Relaxed crystal structures

SmMn2O5 (Pbam), relaxed in r2SCAN+U:
{"group": "Pbam", "cell": {"a": 7.408, "b": 8.589, "c": 5.71}, "sites": [["Sm", "4g", 0.1395, 0.3279, 0], ["Mn", "4e", 0, 0, 0.2564], ["Mn", "4h", 0.0883, 0.6497, 0.5], ["O", "4f", 0, 0.5, 0.2754], ["O", "4g", 0.1592, 0.0531, 0], ["O", "4h", 0.1516, 0.0644, 0.5], ["O", "8i", 0.1006, 0.7941, 0.2467]]}

Ca2MnO4 (I41/acd), relaxed in r2SCAN+U:
{"group": "I4_1/acd", "origin": 2, "cell": {"a": 5.17, "c": 24.132}, "sites": [["Mn", "8a", 0, 0.25, 0.375], ["Ca", "16d", 0, 0.25, 0.5507], ["O", "16d", 0, 0.25, 0.4555], ["O", "16f", 0.2054, 0.4554, 0.125]]}

Mn2TiO6 (C2/m), relaxed in r2SCAN+U:
{"group": "C2/m", "cell": {"a": 13.77, "b": 2.903, "c": 4.605, "beta": 92.77}, "sites": [["Ti", "2a", 0, 0, 0], ["Mn", "4i", 0.6606, 0, 0.5266], ["O", "4i", 0.0995, 0, 0.3272], ["O", "4i", 0.5667, 0, 0.817], ["O", "4i", 0.2308, 0, 0.7107]]}

MnTiO4 (Pmc21), relaxed in r2SCAN+U:
{"group": "Pmc2_1", "cell": {"a": 2.924, "b": 4.708, "c": 9.382}, "sites": [["Ti", "2a", 0, 0.7136, 0.137], ["Mn", "2b", 0.5, 0.7862, 0.8634], ["O", "2a", 0, 0.9589, 0.9581], ["O", "2b", 0.5, 0.5483, 0.0265], ["O", "2a", 0, 0.4117, 0.2731], ["O", "2b", 0.5, 0.0719, 0.7207]]}

Mn7Ti2O18 (C2/m), relaxed in r2SCAN+U:
{"group": "C2/m", "cell": {"a": 13.72, "b": 8.672, "c": 4.563, "beta": 92.76}, "sites": [["Mn", "2a", 0, 0, 0], ["Ti", "4g", 0, 0.331, 0], ["Mn", "4i", 0.6612, 0, 0.5298], ["Mn", "8j", 0.6595, 0.3339, 0.5229], ["O", "4i", 0.0988, 0, 0.3128], ["O", "8j", 0.0995, 0.334, 0.3272], ["O", "4i", 0.5669, 0, 0.818], ["O", "8j", 0.5647, 0.3377, 0.8151], ["O", "4i", 0.2294, 0, 0.7075], ["O", "8j", 0.2305, 0.3315, 0.7143]]}

Mn3TiO8 (P-1), relaxed in r2SCAN+U:
{"group": "P-1", "cell": {"a": 8.125, "b": 11.574, "c": 4.571, "alpha": 90, "beta": 92.3, "gamma": 122.29}, "sites": [["Mn", "1a", 0, 0, 0], ["Ti", "1c", 0, 0.5, 0], ["Ti", "2i", 0, 0.2476, -0.0004], ["Mn", "2i", 0.3182, 0.2436, 0.5218], ["Mn", "2i", 0.3221, 0.496, 0.5274], ["Mn", "2i", 0.3226, 0.7461, 0.5291], ["Mn", "2i", 0.3189, 0.995, 0.5225], ["O", "2i", 0.1972, 0.0737, 0.3125], ["O", "2i", 0.1989, 0.325, 0.3256], ["O", "2i", 0.2004, 0.5755, 0.3272], ["O", "2i", 0.1995, 0.8243, 0.3266], ["O", "2i", 0.129, 0.1699, 0.8147], ["O", "2i", 0.1333, 0.4243, 0.8165], ["O", "2i", 0.1333, 0.6757, 0.8169], ["O", "2i", 0.1293, 0.9269, 0.8149], ["O", "2i", 0.4581, 0.1717, 0.7067], ["O", "2i", 0.4599, 0.4212, 0.7114], ["O", "2i", 0.4626, 0.6732, 0.7152], ["O", "2i", 0.4607, 0.9243, 0.7136]]}

Mn5Ti4O18 (C2/m), relaxed in r2SCAN+U:
{"group": "C2/m", "cell": {"a": 13.841, "b": 8.744, "c": 4.622, "beta": 92.69}, "sites": [["Mn", "2a", 0, 0, 0], ["Ti", "4g", 0, 0.3254, 0], ["Ti", "4i", 0.6561, 0, 0.5319], ["Mn", "8j", 0.6598, 0.3354, 0.5187], ["O", "4i", 0.0991, 0, 0.3073], ["O", "8j", 0.0973, 0.332, 0.3233], ["O", "4i", 0.5679, 0, 0.83], ["O", "8j", 0.5638, 0.3381, 0.813], ["O", "4i", 0.2253, 0, 0.6986], ["O", "8j", 0.2311, 0.3256, 0.7113]]}

Mn2TiO6 (Cm), relaxed in r2SCAN+U:
{"group": "Cm", "cell": {"a": 13.78, "b": 8.709, "c": 4.59, "beta": 92.67}, "sites": [["Mn", "2a", 0, 0, 0], ["Ti", "4b", -0.004, 0.3283, 0.0015], ["Ti", "2a", 0.655, 0, 0.5307], ["Mn", "2a", 0.3383, 0, 0.4721], ["Mn", "4b", 0.6592, 0.3356, 0.5228], ["Mn", "4b", 0.3399, 0.334, 0.4814], ["O", "2a", 0.0986, 0, 0.3111], ["O", "2a", 0.9003, 0, 0.692], ["O", "4b", 0.0978, 0.3302, 0.3231], ["O", "4b", 0.9008, 0.3354, 0.6736], ["O", "2a", 0.5663, 0, 0.8323], ["O", "2a", 0.432, 0, 0.186], ["O", "4b", 0.5632, 0.3378, 0.8137], ["O", "4b", 0.4349, 0.3381, 0.1868], ["O", "2a", 0.2284, 0, 0.707], ["O", "2a", 0.7739, 0, 0.3001], ["O", "4b", 0.2309, 0.3252, 0.714], ["O", "4b", 0.7697, 0.3323, 0.2888]]}

Mn2TiO6 (P1), relaxed in r2SCAN+U:
{"group": "P1", "cell": {"a": 8.151, "b": 8.709, "c": 4.587, "alpha": 90.03, "beta": 92.19, "gamma": 122.25}, "sites": [["Mn", "1a", 0, 0, 0], ["Ti", "1a", -0.0033, 0.3348, -0.0018], ["Ti", "1a", 0.0069, 0.6751, -0.0029], ["Ti", "1a", 0.3124, 0.3245, 0.5204], ["Mn", "1a", 0.3278, 0.6671, 0.5268], ["Mn", "1a", 0.6824, 0.3435, 0.4719], ["Mn", "1a", 0.3251, 0.9966, 0.5198], ["Mn", "1a", 0.6857, 0.6781, 0.4786], ["Mn", "1a", 0.686, 0.0102, 0.4771], ["O", "1a", 0.1995, 0.098, 0.307], ["O", "1a", 0.8079, 0.9066, 0.6864], ["O", "1a", 0.2025, 0.441, 0.319], ["O", "1a", 0.2046, 0.7702, 0.3222], ["O", "1a", 0.8049, 0.57, 0.6755], ["O", "1a", 0.807, 0.2377, 0.6718], ["O", "1a", 0.1359, 0.5694, 0.8126], ["O", "1a", 0.8716, 0.4377, 0.1822], ["O", "1a", 0.1326, 0.2293, 0.8249], ["O", "1a", 0.1318, 0.9049, 0.8107], ["O", "1a", 0.8749, 0.7759, 0.1834], ["O", "1a", 0.8751, 0.1014, 0.1872], ["O", "1a", 0.4654, 0.2289, 0.705], ["O", "1a", 0.5477, 0.7763, 0.293], ["O", "1a", 0.4672, 0.573, 0.7118], ["O", "1a", 0.4645, 0.9024, 0.7113], ["O", "1a", 0.5518, 0.4457, 0.2895], ["O", "1a", 0.5455, 0.1052, 0.2863]]}

Mn2TiO6 (P1), relaxed in r2SCAN:
{"group": "P1", "cell": {"a": 8.126, "b": 8.662, "c": 4.586, "alpha": 90.02, "beta": 92.04, "gamma": 122.14}, "sites": [["Mn", "1a", 0, 0, 0], ["Ti", "1a", -0.0028, 0.3349, -0.001], ["Ti", "1a", 0.0081, 0.6761, -0.002], ["Ti", "1a", 0.3135, 0.3248, 0.519], ["Mn", "1a", 0.328, 0.667, 0.5265], ["Mn", "1a", 0.6833, 0.3442, 0.474], ["Mn", "1a", 0.3256, 0.9968, 0.5193], ["Mn", "1a", 0.6864, 0.6783, 0.4803], ["Mn", "1a", 0.6865, 0.0106, 0.4787], ["O", "1a", 0.1999, 0.0979, 0.306], ["O", "1a", 0.8087, 0.9072, 0.6881], ["O", "1a", 0.2033, 0.4414, 0.3173], ["O", "1a", 0.2061, 0.771, 0.3212], ["O", "1a", 0.8039, 0.5696, 0.6779], ["O", "1a", 0.8066, 0.2373, 0.6736], ["O", "1a", 0.1361, 0.5695, 0.8113], ["O", "1a", 0.8723, 0.4378, 0.1844], ["O", "1a", 0.1332, 0.2293, 0.8238], ["O", "1a", 0.1326, 0.9053, 0.8097], ["O", "1a", 0.8751, 0.7766, 0.1855], ["O", "1a", 0.8747, 0.1007, 0.1883], ["O", "1a", 0.4658, 0.2282, 0.7044], ["O", "1a", 0.5485, 0.7764, 0.296], ["O", "1a", 0.4672, 0.5738, 0.7112], ["O", "1a", 0.4638, 0.9016, 0.7102], ["O", "1a", 0.5541, 0.4469, 0.2907], ["O", "1a", 0.5467, 0.1066, 0.2888]]}

Mn5Ti3GeO18 (Cm), relaxed in r2SCAN:
{"group": "Cm", "cell": {"a": 13.752, "b": 8.685, "c": 4.591, "beta": 92.49}, "sites": [["Ge", "2a", 0.0005, 0, 0.001], ["Ti", "4b", -0.0042, 0.3309, 0.0002], ["Ti", "2a", 0.6559, 0, 0.5264], ["Mn", "2a", 0.3374, 0, 0.4737], ["Mn", "4b", 0.6593, 0.3352, 0.5243], ["Mn", "4b", 0.3399, 0.334, 0.4806], ["O", "2a", 0.0985, 0, 0.3137], ["O", "2a", 0.9006, 0, 0.6901], ["O", "4b", 0.0977, 0.3301, 0.3231], ["O", "4b", 0.9007, 0.3356, 0.6741], ["O", "2a", 0.5666, 0, 0.8321], ["O", "2a", 0.4314, 0, 0.1865], ["O", "4b", 0.5636, 0.338, 0.8156], ["O", "4b", 0.4349, 0.3386, 0.1854], ["O", "2a", 0.2283, 0, 0.7082], ["O", "2a", 0.7743, 0, 0.298], ["O", "4b", 0.2311, 0.3256, 0.7133], ["O", "4b", 0.7698, 0.3326, 0.2899]]}

Mn5Ti4O18 (P-1), relaxed in r2SCAN:
{"group": "P-1", "cell": {"a": 8.168, "b": 8.701, "c": 4.601, "alpha": 90.14, "beta": 91.74, "gamma": 122.1}, "sites": [["Mn", "1a", 0, 0, 0], ["Ti", "2i", -0.0106, 0.328, 0.0003], ["Ti", "2i", 0.3095, 0.324, 0.516], ["Mn", "2i", 0.3233, 0.6638, 0.5232], ["Mn", "2i", 0.3204, 0.994, 0.5188], ["O", "2i", 0.1945, 0.0928, 0.3062], ["O", "2i", 0.1999, 0.4388, 0.3131], ["O", "2i", 0.1999, 0.7679, 0.3207], ["O", "2i", 0.1295, 0.5651, 0.8094], ["O", "2i", 0.1286, 0.2259, 0.8236], ["O", "2i", 0.1273, 0.9011, 0.8069], ["O", "2i", 0.4584, 0.2227, 0.7051], ["O", "2i", 0.453, 0.5657, 0.7083], ["O", "2i", 0.4568, 0.8978, 0.7103]]}

MnV2O6 (Pbcn), relaxed in r2SCAN:
{"group": "Pbcn", "cell": {"a": 13.544, "b": 5.544, "c": 4.83}, "sites": [["Mn", "4c", 0, 0.1797, 0.25], ["V", "8d", 0.1638, 0.3186, 0.7542], ["O", "8d", 0.0972, 0.3983, 0.4532], ["O", "8d", 0.0834, 0.1225, 0.9034], ["O", "8d", 0.2545, 0.1341, 0.6012]]}
